Relaxed point defects in NaNdO2 (R-3m)

Each is one defect in a periodic cell, named by the atoms that it adds and removes. Nearby atoms may have rearranged, and its site needn't be the most stable one. Unless it was free, the lattice is the bulk crystal's, which may come from another functional.

O in place of one Nd atom (Na16Nd15O33, charge -1), loosely relaxed in r2SCAN:
64
Lattice="7.1464 -4.126 -5.5567 0 8.2519 -5.5567 7.1464 4.126 5.5567" pbc="T T T"
O 7.155 2.078 -9.548
O 8.922 5.149 -9.549
O 5.355 5.162 -9.531
Nd 7.168 6.166 -8.314
Nd 10.719 6.189 -8.3
O 7.15 4.113 -7.083
Na 8.882 -1.086 -5.551
Na 12.48 5.12 -5.559
Na 7.261 2.133 -5.531
Na 1.835 5.079 -5.528
Na 5.522 5.247 -5.474
Na 7.215 8.169 -5.531
Na 14.264 8.194 -5.549
Na 3.578 8.257 -5.52
Na 8.781 5.018 -5.409
O 9.258 3.002 -4.214
O 7.14 6.418 -4.15
O 3.558 -0.015 -3.991
O 7.089 -0.031 -4.003
O 10.683 0.001 -3.994
O 12.533 3.109 -3.955
O 3.58 6.126 -3.973
O 10.718 6.197 -4.003
O 5.338 9.318 -4.013
O 8.918 9.292 -4.019
O 1.879 3.111 -3.938
O 5.568 3.085 -3.802
O 6.926 2.985 -3.078
Nd 8.928 1.124 -2.968
Nd 5.272 0.881 -2.781
Nd 12.47 1.057 -2.78
Nd 10.628 4.142 -2.764
Nd 5.42 7.122 -2.776
Nd 8.851 7.08 -2.775
Nd 1.816 7.213 -2.755
Nd 12.483 7.195 -2.763
Nd 10.659 10.225 -2.767
Nd 7.126 10.285 -2.795
Nd 3.617 4.176 -2.583
O 6.91 2.352 -1.684
O 8.901 -0.929 -1.62
O 3.572 2.003 -1.551
O 10.638 2.049 -1.568
O 3.581 8.28 -1.596
O 7.147 8.254 -1.553
O 5.345 -1.041 -1.549
O 1.776 5.142 -1.543
O 12.555 5.163 -1.541
O 10.727 8.244 -1.528
O 5.141 5.319 -1.365
O 9.141 5.27 -1.4
Na 7.114 5.951 -0.154
Na 8.936 3.285 -0.067
Na 10.599 0.018 -0.023
Na 12.513 3.085 -0.021
Na 5.354 3.263 -0.025
Na 10.616 6.223 -0.018
Na 3.689 6.34 0.003
O 7.12 4.134 1.546
Nd 7.143 8.254 2.742
Nd 8.895 5.165 2.778
O 5.359 3.109 3.996
O 8.923 3.094 3.99
O 7.131 6.182 4.007

O in place of one Nd atom (Na16Nd15O33, charge -3), loosely relaxed in r2SCAN:
64
Lattice="7.1464 -4.126 -5.5567 0 8.2519 -5.5567 7.1464 4.126 5.5567" pbc="T T T"
O 7.145 2.094 -9.571
O 5.357 5.16 -9.575
O 8.92 5.157 -9.57
O 7.139 4.141 -7.114
Na 8.973 -0.926 -5.57
Na 7.113 8.044 -5.556
Na 5.451 5.069 -5.467
Na 8.823 5.086 -5.476
Na 7.121 2.353 -5.376
O 5.075 2.97 -4.219
O 9.192 2.982 -4.22
O 7.14 6.383 -4.112
O 3.587 0.016 -3.976
O 7.135 0.026 -4.006
O 10.673 0.031 -3.962
O 1.754 3.104 -3.987
O 12.522 3.112 -3.987
O 3.566 6.209 -4.039
O 10.713 6.215 -4.043
O 5.323 9.267 -3.975
O 8.966 9.287 -3.979
Nd 3.572 -2.054 -2.775
Nd 7.139 -2.032 -2.792
Nd 10.711 -2.05 -2.79
Nd 1.801 1.061 -2.8
Nd 5.387 1.145 -2.808
Nd 12.47 1.067 -2.81
Nd 8.877 1.166 -2.813
Nd 3.691 4.141 -2.818
Nd 10.586 4.144 -2.823
Nd 14.285 4.146 -2.785
Nd 5.41 7.116 -2.767
Nd 8.87 7.123 -2.775
Nd 12.475 7.214 -2.76
Nd 1.811 7.21 -2.75
O 7.101 2.697 -2.118
O 5.355 -1.035 -1.581
O 8.923 -1.042 -1.591
O 3.58 2.08 -1.555
O 1.78 5.146 -1.609
O 12.499 5.153 -1.613
O 3.566 8.292 -1.59
O 7.142 8.279 -1.56
O 10.721 8.287 -1.59
O 10.69 2.09 -1.549
O 5.117 5.3 -1.411
O 9.157 5.302 -1.422
O 7.17 1.623 -1.062
Na 5.568 3.3 -0.209
Na 8.854 3.237 -0.128
Na 7.171 6.068 -0.105
Na 3.659 0.035 0.009
Na 10.611 0.015 -0.002
Na 12.462 3.172 -0.027
Na 3.574 6.196 -0.021
Na 10.699 6.196 -0.031
Na 5.338 9.251 -0.025
Na 8.931 9.256 -0.027
O 7.138 4.16 1.513
Nd 7.139 2.039 2.675
O 5.376 3.112 3.961
O 8.902 3.106 3.969
O 7.136 6.189 3.993
Na 7.144 4.106 5.53

O in place of one Nd atom (Na16Nd15O33, charge -5), loosely relaxed in r2SCAN:
64
Lattice="7.1464 -4.126 -5.5567 0 8.2519 -5.5567 7.1464 4.126 5.5567" pbc="T T T"
O 8.904 5.103 -9.567
O 7.117 2.069 -9.538
O 5.33 5.116 -9.515
Nd 8.942 3.064 -8.279
Nd 7.12 -0.003 -8.242
Nd 5.308 3.069 -8.227
Nd 3.536 6.157 -8.186
O 7.132 4.114 -7.053
Na 7.019 7.945 -5.662
Na 8.991 5.196 -5.551
Na 8.903 -0.775 -5.45
Na 5.216 5.11 -5.457
Na 10.588 8.276 -5.48
Na 7.123 3.008 -4.877
O 4.833 3.024 -4.328
O 9.287 2.968 -4.185
O 7.103 6.349 -4.101
O 7.116 -0.144 -4.011
O 1.662 3.094 -3.978
O 12.573 3.122 -4.013
O 3.517 6.181 -4.014
O 10.726 6.203 -4.025
O 5.201 9.165 -4.004
O 10.544 0.047 -3.891
O 9.198 9.065 -3.796
Nd 5.309 1.095 -3.033
Nd 10.651 4.122 -2.874
Nd 7.133 -2.083 -2.805
Nd 10.705 -2.028 -2.809
Nd 5.372 7.152 -2.754
O 6.936 2.493 -2.709
Nd 3.659 4.089 -2.739
Nd 8.819 7.071 -2.733
Nd 8.729 1.234 -2.536
O 5.366 -1 -1.572
O 3.524 1.978 -1.641
O 1.805 5.112 -1.588
O 12.461 5.118 -1.598
O 7.116 8.196 -1.562
O 3.521 8.3 -1.559
O 8.882 -1.104 -1.524
O 10.772 2.11 -1.525
O 10.725 8.228 -1.467
O 9.099 5.172 -1.437
O 5.141 5.309 -1.432
Na 6.714 3.743 -0.953
O 7.684 1.802 -0.232
Na 9.329 3.296 -0.096
Na 10.495 6.266 -0.056
Na 5.439 9.338 -0.118
Na 7.076 12.202 -0.13
Na 3.647 0.17 -0.019
Na 12.502 2.968 -0.026
Na 3.529 6.07 0.005
Na 8.767 9.295 -0.048
Na 7.087 6.356 0.059
O 7.116 4.311 1.436
O 10.607 4.016 1.552
Nd 7.206 2.005 1.984
Nd 5.266 5.137 2.678
Nd 8.86 5.15 2.792
O 5.347 3.108 3.872
O 8.816 3.064 3.905
O 7.074 6.157 4.032

O in place of one Nd atom (Na16Nd15O33, charge +2, atomic moments summing to 2.5 μB), loosely relaxed in r2SCAN:
64
Lattice="7.1464 -4.126 -5.5567 0 8.2519 -5.5567 7.1464 4.126 5.5567" pbc="T T T"
O 7.127 2.062 -9.563
O 5.338 5.171 -9.533
O 8.926 5.173 -9.543
Nd 7.141 6.166 -8.357
Nd 3.558 6.183 -8.282
O 7.127 4.121 -7.118
Na 8.908 -1.009 -5.59
Na 6.995 2.032 -5.592
Na 12.459 5.096 -5.564
Na 8.885 5.293 -5.544
Na 7.109 8.212 -5.53
Na 5.705 4.929 -5.337
O 5.114 2.934 -4.233
O 7.179 6.405 -4.18
O 3.572 -0.026 -3.971
O 7.172 0.018 -4.001
O 10.71 0.016 -4.016
O 1.86 3.15 -3.967
O 12.412 3.101 -3.981
O 10.686 6.134 -3.991
O 3.596 6.176 -3.985
O 5.369 9.292 -4.016
O 8.961 9.319 -3.986
O 8.51 3.196 -3.747
Nd 5.31 1.073 -2.949
Nd 9.021 0.873 -2.798
Nd 12.522 1.038 -2.758
Nd 3.606 4.131 -2.78
Nd 1.786 7.207 -2.779
Nd 5.389 7.189 -2.831
Nd 8.87 7.176 -2.818
Nd 12.492 7.212 -2.818
Nd 3.607 10.256 -2.776
Nd 7.148 10.304 -2.768
Nd 1.794 1.021 -2.713
O 7.648 3.61 -2.69
Nd 10.711 4.165 -2.662
O 7.314 2.517 -1.852
O 8.929 -1.005 -1.558
O 5.413 -0.845 -1.583
O 3.629 2.073 -1.577
O 10.667 2.051 -1.576
O 1.755 5.144 -1.569
O 12.49 5.12 -1.591
O 3.575 8.24 -1.558
O 7.119 8.224 -1.576
O 10.643 8.193 -1.582
O 5.16 5.185 -1.431
O 9.066 5.256 -1.364
Na 7.154 5.918 -0.14
Na 3.651 0.04 -0.004
Na 10.715 0.032 0.024
Na 12.523 3.018 0
Na 5.286 3.197 -0.023
Na 8.989 3.217 0.027
Na 3.684 6.207 -0.036
Na 10.611 6.278 -0.023
Na 8.93 9.273 -0.012
Na 7.167 12.321 0.007
O 7.155 4.145 1.562
Nd 7.125 8.256 2.741
O 5.349 3.1 3.987
O 8.929 3.109 4.019
O 7.141 6.201 3.995

O in place of one Nd atom (Na16Nd15O33, charge -2, atomic moments summing to 0.9 μB), loosely relaxed in r2SCAN:
64
Lattice="7.1464 -4.126 -5.5567 0 8.2519 -5.5567 7.1464 4.126 5.5567" pbc="T T T"
O 7.14 2.083 -9.563
O 5.354 5.16 -9.563
O 8.924 5.158 -9.561
O 7.143 4.134 -7.106
Na 8.93 -0.972 -5.578
Na 7.14 8.167 -5.561
Na 5.496 5.108 -5.454
Na 8.812 5.117 -5.458
Na 7.142 2.313 -5.417
O 5.137 2.989 -4.202
O 9.144 2.991 -4.201
O 7.14 6.408 -4.14
O 3.575 0.008 -3.992
O 7.142 -0.009 -4.012
O 10.694 0.017 -3.995
O 1.78 3.101 -3.971
O 12.501 3.107 -3.972
O 3.571 6.192 -4.017
O 10.709 6.193 -4.016
O 5.338 9.31 -4.007
O 8.945 9.311 -4.001
Nd 5.345 1.064 -2.88
Nd 8.93 1.077 -2.87
Nd 7.142 -2.059 -2.777
Nd 1.784 1.059 -2.776
Nd 12.491 1.058 -2.791
Nd 3.673 4.148 -2.761
Nd 10.607 4.148 -2.761
Nd 5.415 7.127 -2.784
Nd 8.863 7.124 -2.784
Nd 1.806 7.208 -2.762
Nd 12.477 7.211 -2.763
Nd 3.577 10.307 -2.775
Nd 10.705 10.298 -2.762
O 7.129 2.746 -2.337
O 5.359 -0.997 -1.6
O 8.924 -1.001 -1.602
O 3.613 2.058 -1.567
O 10.673 2.06 -1.564
O 1.778 5.147 -1.589
O 12.503 5.149 -1.592
O 3.563 8.285 -1.583
O 7.139 8.273 -1.569
O 10.715 8.278 -1.579
O 5.139 5.297 -1.417
O 9.135 5.291 -1.419
O 7.15 1.888 -1.173
Na 7.14 5.969 -0.15
Na 5.382 3.258 -0.078
Na 8.931 3.258 -0.053
Na 3.64 0.015 0
Na 10.634 0.016 -0.007
Na 12.501 3.109 -0.029
Na 3.607 6.244 -0.019
Na 10.671 6.25 -0.026
Na 5.323 9.222 -0.016
Na 8.941 9.231 -0.007
Na 7.139 12.332 -0.003
O 7.143 4.159 1.542
Nd 7.136 2.052 2.724
Nd 7.14 8.269 2.755
O 5.36 3.111 3.98
O 8.918 3.105 3.986
O 7.135 6.192 4.005

O in place of one Nd atom (Na16Nd15O33, charge -4, atomic moments summing to 0.9 μB), loosely relaxed in r2SCAN:
64
Lattice="7.1464 -4.126 -5.5567 0 8.2519 -5.5567 7.1464 4.126 5.5567" pbc="T T T"
O 8.899 5.1 -9.583
O 7.11 2.069 -9.532
O 5.311 5.111 -9.533
Nd 8.937 3.061 -8.273
Nd 7.121 0.001 -8.244
Nd 5.316 3.06 -8.226
Nd 3.524 6.157 -8.242
O 7.123 4.125 -7.054
Na 8.974 5.212 -5.577
Na 7.012 7.936 -5.648
Na 8.911 -0.804 -5.484
Na 5.222 5.13 -5.468
Na 10.599 8.27 -5.496
Na 7.117 3.044 -4.777
O 4.911 3.008 -4.274
O 9.253 2.948 -4.161
O 7.102 6.324 -4.109
O 7.128 -0.109 -3.995
O 1.674 3.093 -3.984
O 12.566 3.12 -4.021
O 3.52 6.169 -4.008
O 10.715 6.216 -4.036
O 5.233 9.169 -4.026
O 10.567 0.033 -3.918
O 9.083 9.141 -3.911
Nd 5.291 1.058 -2.992
Nd 10.636 4.13 -2.87
Nd 7.126 -2.094 -2.823
Nd 5.365 7.139 -2.773
Nd 8.822 7.081 -2.766
Nd 3.672 4.084 -2.715
Nd 8.792 1.175 -2.608
O 6.931 2.442 -2.427
O 8.894 -1.115 -1.555
O 5.339 -1.025 -1.585
O 3.509 1.966 -1.63
O 1.811 5.107 -1.595
O 12.446 5.109 -1.607
O 3.523 8.302 -1.572
O 7.12 8.275 -1.619
O 10.781 2.093 -1.546
O 10.689 8.242 -1.511
O 9.089 5.211 -1.438
O 5.135 5.333 -1.419
Na 6.677 3.827 -0.819
O 7.762 1.74 -0.37
Na 12.5 2.998 -0.054
Na 9.324 3.3 -0.096
Na 5.417 9.323 -0.103
Na 7.085 12.219 -0.109
Na 3.643 0.148 -0.021
Na 3.516 6.088 -0.004
Na 10.536 6.274 -0.04
Na 7.111 6.411 0.049
Na 8.806 9.297 -0.026
O 7.127 4.253 1.439
O 10.618 4.033 1.543
Nd 7.139 2.03 2.24
Nd 3.553 2.078 2.715
Nd 5.279 5.144 2.655
Nd 8.864 5.157 2.781
O 5.411 3.059 3.817
O 8.791 3.04 3.888
O 7.071 6.153 4.015

Na in place of one O atom (Na17Nd16O31, charge +1), relaxed in r2SCAN:
64
Lattice="7.1464 -4.126 -5.5567 0 8.2519 -5.5567 7.1464 4.126 5.5567" pbc="T T T"
O 7.15 2.086 -9.601
O 5.385 5.146 -9.602
O 8.916 5.146 -9.602
Na 7.156 1.554 -5.655
Na 4.911 5.415 -5.658
Na 9.383 5.413 -5.651
Na 7.145 4.131 -5.322
O 3.59 0.009 -4.055
O 10.708 0.008 -4.054
O 1.806 3.104 -4.053
O 12.494 3.104 -4.054
O 5.364 9.268 -4.055
O 8.934 9.266 -4.053
O 7.149 -0.007 -4.033
O 3.575 6.197 -4.025
O 10.725 6.197 -4.023
O 5.439 3.139 -3.945
O 8.861 3.138 -3.945
O 7.15 6.101 -3.942
Nd 7.15 -2.008 -2.86
Nd 1.835 7.193 -2.863
Nd 12.466 7.193 -2.863
Nd 5.358 1.043 -2.805
Nd 8.942 1.042 -2.804
Nd 3.586 4.116 -2.8
Nd 10.716 4.116 -2.8
Nd 5.376 7.221 -2.801
Nd 8.924 7.22 -2.799
Nd 7.151 4.125 -2.486
O 5.336 -1.026 -1.614
O 8.963 -1.026 -1.611
O 3.569 2.059 -1.591
O 10.731 2.058 -1.592
O 1.782 5.133 -1.615
O 12.52 5.133 -1.613
O 3.594 8.275 -1.61
O 7.149 8.267 -1.587
O 10.705 8.275 -1.611
O 7.149 2 -1.511
O 5.311 5.19 -1.509
O 8.991 5.187 -1.508
Na 3.551 0.058 -0.07
Na 10.752 0.061 -0.069
Na 1.823 3.034 -0.068
Na 12.472 3.042 -0.07
Na 3.578 6.19 -0.051
Na 5.429 9.28 -0.069
Na 8.867 9.28 -0.069
Na 7.148 0.005 -0.05
Na 5.305 3.061 0.011
Na 8.997 3.058 0.008
Na 10.721 6.192 -0.05
Na 7.148 6.256 0.009
O 7.15 4.127 1.496
Nd 3.583 2.067 2.685
Nd 7.149 2.069 2.715
Nd 10.716 2.067 2.682
Nd 5.366 5.155 2.713
Nd 8.933 5.155 2.713
Nd 7.15 8.243 2.685
O 5.356 3.092 3.931
O 8.943 3.092 3.931
O 7.149 6.197 3.931
Na 7.148 4.129 5.51

Na in place of one O atom (Na17Nd16O31, charge +3), loosely relaxed in r2SCAN:
64
Lattice="7.1464 -4.126 -5.5567 0 8.2519 -5.5567 7.1464 4.126 5.5567" pbc="T T T"
O 7.15 2.114 -9.569
O 5.408 5.134 -9.571
O 8.894 5.131 -9.57
Na 7.155 1.443 -5.624
Na 3.598 2.077 -5.588
Na 4.821 5.469 -5.626
Na 9.474 5.469 -5.624
Na 7.145 4.129 -5.156
O 3.613 0.003 -4.021
O 7.15 -0.03 -4.023
O 10.685 0.002 -4.021
O 1.81 3.129 -4.021
O 12.489 3.129 -4.021
O 5.463 3.153 -3.958
O 8.835 3.155 -3.959
O 7.151 6.073 -3.957
O 3.55 6.205 -4.021
O 10.751 6.205 -4.022
O 5.344 9.249 -4.021
O 8.952 9.25 -4.02
Nd 7.151 -1.929 -2.962
Nd 1.903 7.154 -2.957
Nd 12.396 7.155 -2.96
Nd 5.342 1.056 -2.766
Nd 8.958 1.056 -2.765
Nd 3.586 4.096 -2.763
Nd 10.714 4.097 -2.765
Nd 5.396 7.227 -2.764
Nd 8.906 7.227 -2.763
Nd 7.15 4.126 -2.364
O 5.393 -1.084 -1.596
O 8.906 -1.082 -1.594
O 3.575 2.061 -1.571
O 10.724 2.064 -1.57
O 1.761 5.208 -1.594
O 12.54 5.211 -1.593
O 3.518 8.253 -1.595
O 7.151 8.255 -1.571
O 10.783 8.253 -1.596
O 7.149 1.986 -1.488
O 5.297 5.196 -1.487
O 9.003 5.195 -1.487
Na 3.555 0.095 -0.072
Na 10.749 0.101 -0.068
Na 1.864 3.021 -0.07
Na 12.439 3.039 -0.072
Na 5.454 9.253 -0.072
Na 8.841 9.258 -0.068
Na 7.147 -0.024 -0.032
Na 3.555 6.2 -0.032
Na 5.286 3.046 0.054
Na 9.014 3.052 0.054
Na 7.148 6.28 0.054
O 7.148 4.126 1.497
Nd 3.586 2.071 2.706
Nd 7.148 2.079 2.716
Nd 10.713 2.07 2.703
Nd 5.376 5.152 2.716
Nd 8.921 5.153 2.716
Nd 7.15 8.241 2.706
O 5.348 3.088 3.944
O 8.95 3.087 3.942
O 7.149 6.207 3.946
Na 7.149 4.125 5.496

Na in place of one O atom (Na17Nd16O31, charge -1, atomic moments summing to 1.1 μB), loosely relaxed in r2SCAN:
64
Lattice="7.1464 -4.126 -5.5567 0 8.2519 -5.5567 7.1464 4.126 5.5567" pbc="T T T"
O 5.315 5.203 -9.638
O 8.985 5.204 -9.638
Nd 5.453 3.095 -8.334
Nd 8.849 3.093 -8.337
Na 7.149 1.531 -5.652
Na 4.931 5.418 -5.653
Na 9.372 5.419 -5.649
Na 7.15 4.107 -5.291
O 3.577 0.018 -4.037
O 7.15 -0.005 -4.03
O 10.721 0.019 -4.036
O 1.804 3.097 -4.04
O 12.495 3.097 -4.04
O 3.574 6.186 -4.048
O 10.728 6.186 -4.045
O 5.37 9.271 -4.048
O 8.929 9.27 -4.049
O 5.453 3.137 -3.914
O 8.846 3.136 -3.914
O 7.149 6.1 -3.906
Nd 7.149 -2.087 -2.853
Nd 5.362 1.031 -2.796
Nd 8.936 1.031 -2.794
Nd 3.563 4.148 -2.815
Nd 10.737 4.149 -2.814
Nd 0.003 4.19 -2.821
Nd 5.33 7.224 -2.796
Nd 8.971 7.224 -2.797
Nd 7.149 4.136 -2.461
O 5.319 -1.009 -1.597
O 8.98 -1.01 -1.595
O 3.574 2.055 -1.587
O 10.725 2.054 -1.586
O 3.625 8.304 -1.558
O 7.15 8.257 -1.602
O 10.672 8.304 -1.557
O 7.149 2 -1.484
O 1.841 5.052 -1.531
O 12.458 5.051 -1.529
O 5.308 5.198 -1.487
O 8.991 5.198 -1.487
Na 1.82 3.035 -0.05
Na 3.495 0.027 -0.018
Na 7.147 -0.008 -0.041
Na 10.804 0.029 -0.019
Na 12.481 3.037 -0.049
Na 5.277 3.053 0.017
Na 9.024 3.055 0.017
Na 3.579 6.183 -0.042
Na 10.717 6.183 -0.042
Na 7.148 6.329 0.026
Na 5.421 9.316 -0.033
Na 8.882 9.316 -0.033
Na 7.149 12.344 0.002
O 7.15 10.219 1.364
O 7.15 4.127 1.504
Nd 3.572 2.055 2.712
Nd 7.15 2.063 2.742
Nd 10.728 2.054 2.712
Nd 5.372 5.173 2.738
Nd 8.927 5.173 2.739
O 5.371 3.105 3.941
O 8.929 3.105 3.942
O 7.15 6.186 3.961

Na in place of one O atom (Na17Nd16O31, charge -3, atomic moments summing to 1.1 μB), loosely relaxed in r2SCAN:
64
Lattice="7.1464 -4.126 -5.5567 0 8.2519 -5.5567 7.1464 4.126 5.5567" pbc="T T T"
Nd 3.653 6.146 -8.391
Nd 7.143 6.083 -8.356
Nd 10.639 6.141 -8.378
Nd 5.443 3.137 -8.315
Nd 8.846 3.136 -8.338
Na 7.164 1.539 -5.7
Na 4.939 5.433 -5.697
Na 9.336 5.402 -5.687
Na 14.272 8.23 -5.52
Na 7.136 4.102 -5.293
O 10.703 6.184 -4.152
O 3.581 0.014 -4.055
O 7.156 0.025 -4.095
O 10.716 0.003 -4.051
O 1.805 3.092 -4.057
O 12.499 3.099 -4.059
O 3.602 6.188 -4.12
O 5.359 9.277 -4.057
O 8.939 9.276 -4.062
O 5.453 3.15 -3.915
O 8.849 3.154 -3.918
O 7.153 6.078 -3.922
Nd 5.381 0.997 -2.837
Nd 8.923 0.999 -2.831
Nd 0.004 4.212 -2.84
Nd 3.552 4.171 -2.842
Nd 10.756 4.18 -2.838
Nd 5.319 7.229 -2.833
Nd 8.995 7.227 -2.836
Nd 7.154 4.133 -2.459
O 3.58 2.068 -1.622
O 10.722 2.073 -1.627
O 7.154 8.257 -1.615
O 5.285 -0.919 -1.535
O 9.009 -0.92 -1.531
O 7.151 2 -1.498
O 1.836 5.022 -1.525
O 12.478 5.004 -1.509
O 5.308 5.196 -1.493
O 8.992 5.196 -1.486
O 3.714 8.281 -1.521
O 10.573 8.306 -1.511
Na 7.154 0 -0.072
Na 1.787 3.01 -0.055
Na 12.505 3.019 -0.065
Na 3.583 6.201 -0.068
Na 10.712 6.187 -0.059
Na 5.405 9.349 -0.052
Na 8.883 9.332 -0.065
Na 3.501 0.016 -0.046
Na 10.797 -0.004 -0.041
Na 5.235 3.024 0.02
Na 9.078 3.034 0.009
Na 7.168 6.353 0.002
O 12.426 1.078 1.347
O 1.869 1.071 1.351
O 7.156 10.212 1.351
O 7.151 4.13 1.474
Nd 7.15 2.062 2.726
Nd 5.36 5.162 2.728
Nd 8.937 5.158 2.736
O 5.379 3.104 3.916
O 8.917 3.104 3.919
O 7.149 6.168 3.917

Na in place of one O atom (Na17Nd16O31, charge +2, atomic moments summing to 0.3 μB), loosely relaxed in r2SCAN:
64
Lattice="7.1464 -4.126 -5.5567 0 8.2519 -5.5567 7.1464 4.126 5.5567" pbc="T T T"
O 7.15 2.098 -9.597
O 5.393 5.139 -9.596
O 8.906 5.14 -9.597
Na 7.157 1.499 -5.637
Na 4.867 5.442 -5.641
Na 9.432 5.44 -5.637
Na 7.147 4.131 -5.253
O 3.597 0.008 -4.048
O 7.149 -0.039 -4.029
O 10.701 0.007 -4.047
O 1.807 3.111 -4.048
O 5.451 3.148 -3.968
O 8.848 3.148 -3.969
O 12.491 3.111 -4.048
O 7.15 6.089 -3.966
O 3.546 6.211 -4.027
O 10.754 6.21 -4.024
O 5.359 9.262 -4.048
O 8.939 9.261 -4.048
Nd 7.149 -1.993 -2.902
Nd 1.85 7.184 -2.904
Nd 12.45 7.183 -2.902
Nd 5.348 1.047 -2.797
Nd 8.951 1.048 -2.795
Nd 3.581 4.108 -2.793
Nd 10.719 4.107 -2.792
Nd 5.383 7.226 -2.794
Nd 8.916 7.226 -2.793
Nd 7.15 4.127 -2.447
O 5.36 -1.052 -1.614
O 8.938 -1.052 -1.611
O 3.576 2.063 -1.59
O 10.724 2.062 -1.589
O 1.77 5.168 -1.613
O 12.531 5.168 -1.609
O 3.558 8.265 -1.611
O 7.149 8.256 -1.588
O 10.742 8.265 -1.611
O 7.149 1.995 -1.516
O 5.305 5.192 -1.515
O 8.996 5.191 -1.514
Na 3.556 0.072 -0.082
Na 10.746 0.069 -0.078
Na 1.837 3.036 -0.078
Na 12.463 3.04 -0.078
Na 5.436 9.268 -0.081
Na 8.862 9.27 -0.081
Na 7.148 0.007 -0.049
Na 5.304 3.059 0.02
Na 8.999 3.06 0.018
Na 3.579 6.188 -0.049
Na 10.719 6.189 -0.048
Na 7.148 6.258 0.018
O 7.15 4.127 1.496
Nd 3.584 2.068 2.682
Nd 7.149 2.071 2.713
Nd 10.714 2.067 2.68
Nd 5.369 5.155 2.712
Nd 8.93 5.156 2.712
Nd 7.149 8.244 2.682
O 5.35 3.089 3.93
O 8.949 3.09 3.93
O 7.15 6.204 3.931
Na 7.148 4.128 5.501

Na in place of one O atom (Na17Nd16O31, charge -2, atomic moments summing to 1.7 μB), loosely relaxed in r2SCAN:
64
Lattice="7.1464 -4.126 -5.5567 0 8.2519 -5.5567 7.1464 4.126 5.5567" pbc="T T T"
Nd 8.842 3.148 -8.353
Nd 7.149 6.084 -8.358
Nd 5.459 3.148 -8.348
Na 7.157 1.548 -5.67
Na 4.932 5.422 -5.665
Na 9.366 5.412 -5.661
Na 7.147 4.117 -5.325
O 3.581 0.001 -4.055
O 7.152 0.008 -4.057
O 10.717 0.001 -4.05
O 1.792 3.099 -4.056
O 12.505 3.098 -4.052
O 3.583 6.194 -4.057
O 10.72 6.193 -4.058
O 5.36 9.279 -4.051
O 8.937 9.279 -4.051
O 8.844 3.15 -3.942
O 5.457 3.15 -3.941
O 7.152 6.086 -3.942
Nd 5.372 1.013 -2.834
Nd 8.928 1.014 -2.828
Nd 3.565 4.145 -2.837
Nd 10.735 4.145 -2.834
Nd 5.345 7.225 -2.828
Nd 8.957 7.225 -2.83
Nd 7.151 4.129 -2.475
O 3.572 2.063 -1.623
O 10.727 2.064 -1.62
O 7.151 8.26 -1.615
O 5.29 -0.934 -1.544
O 9.009 -0.937 -1.541
O 7.148 2.002 -1.501
O 1.838 5.047 -1.546
O 12.464 5.044 -1.543
O 5.306 5.189 -1.503
O 8.993 5.192 -1.502
O 3.693 8.269 -1.542
O 10.606 8.272 -1.54
Na 3.51 0.03 -0.057
Na 7.147 0.008 -0.068
Na 10.792 0.02 -0.054
Na 1.802 3.022 -0.061
Na 12.496 3.024 -0.062
Na 3.581 6.184 -0.069
Na 10.713 6.184 -0.07
Na 5.421 9.331 -0.058
Na 8.878 9.321 -0.059
Na 5.243 3.024 0.016
Na 9.053 3.026 0.018
Na 7.149 6.329 0.018
O 1.858 1.069 1.358
O 12.441 1.066 1.358
O 7.149 10.241 1.358
O 7.148 4.125 1.486
Nd 3.519 2.03 2.726
Nd 10.78 2.031 2.724
Nd 7.149 2.062 2.726
Nd 5.361 5.159 2.725
Nd 8.938 5.159 2.724
Nd 7.15 8.318 2.722
O 5.369 3.099 3.929
O 8.929 3.101 3.926
O 7.151 6.182 3.924
Na 7.147 4.125 5.542

Na in place of one O atom (Na17Nd16O31, charge -4, atomic moments summing to 0.5 μB), loosely relaxed in r2SCAN:
64
Lattice="7.1464 -4.126 -5.5567 0 8.2519 -5.5567 7.1464 4.126 5.5567" pbc="T T T"
Nd 8.821 3.113 -8.363
Nd 7.131 6.087 -8.397
Nd 10.646 6.14 -8.378
Nd 5.383 3.055 -8.296
Na 7.187 1.503 -5.682
Na 9.265 5.369 -5.706
Na 4.949 5.451 -5.681
Na 14.274 8.225 -5.539
Na 7.085 4.042 -5.339
O 10.646 6.187 -4.261
O 1.8 3.093 -4.054
O 12.507 3.075 -4.075
O 3.619 6.198 -4.081
O 5.365 9.279 -4.058
O 8.945 9.29 -4.068
O 3.571 0.013 -4.035
O 7.176 0.026 -4.04
O 10.725 0.002 -4.046
O 8.833 3.153 -3.96
O 7.147 6.073 -3.962
O 5.438 3.135 -3.936
Nd 3.54 4.164 -2.851
Nd 5.376 1.002 -2.843
Nd 8.95 1.04 -2.821
Nd 10.802 4.262 -2.839
Nd 14.24 4.285 -2.828
Nd 5.356 7.229 -2.82
Nd 9.064 7.209 -2.827
Nd 10.808 10.229 -2.835
Nd 7.172 4.143 -2.499
O 8.983 -0.934 -1.57
O 3.583 2.067 -1.613
O 10.727 2.061 -1.606
O 7.145 8.263 -1.607
O 5.309 -0.923 -1.543
O 7.151 2.01 -1.502
O 1.89 5.04 -1.497
O 5.313 5.193 -1.508
O 8.945 5.184 -1.457
O 3.7 8.262 -1.542
O 12.463 4.932 -1.361
O 10.539 8.35 -1.429
Na 7.172 -0.013 -0.068
Na 1.802 3.036 -0.071
Na 12.475 3.018 -0.061
Na 3.586 6.213 -0.059
Na 10.694 6.17 -0.067
Na 8.876 9.301 -0.065
Na 3.493 0.005 -0.046
Na 10.809 -0.007 -0.035
Na 5.263 3.048 0.01
Na 9.085 3.054 0.006
Na 7.179 6.365 0.013
Na 5.401 9.351 -0.039
O 1.84 1.083 1.34
O 12.474 1.117 1.324
O 7.233 10.254 1.292
O 7.149 4.125 1.496
Nd 7.168 2.052 2.738
Nd 5.365 5.191 2.738
Nd 8.929 5.172 2.738
O 5.37 3.095 3.914
O 8.929 3.11 3.923
O 7.155 6.175 3.938
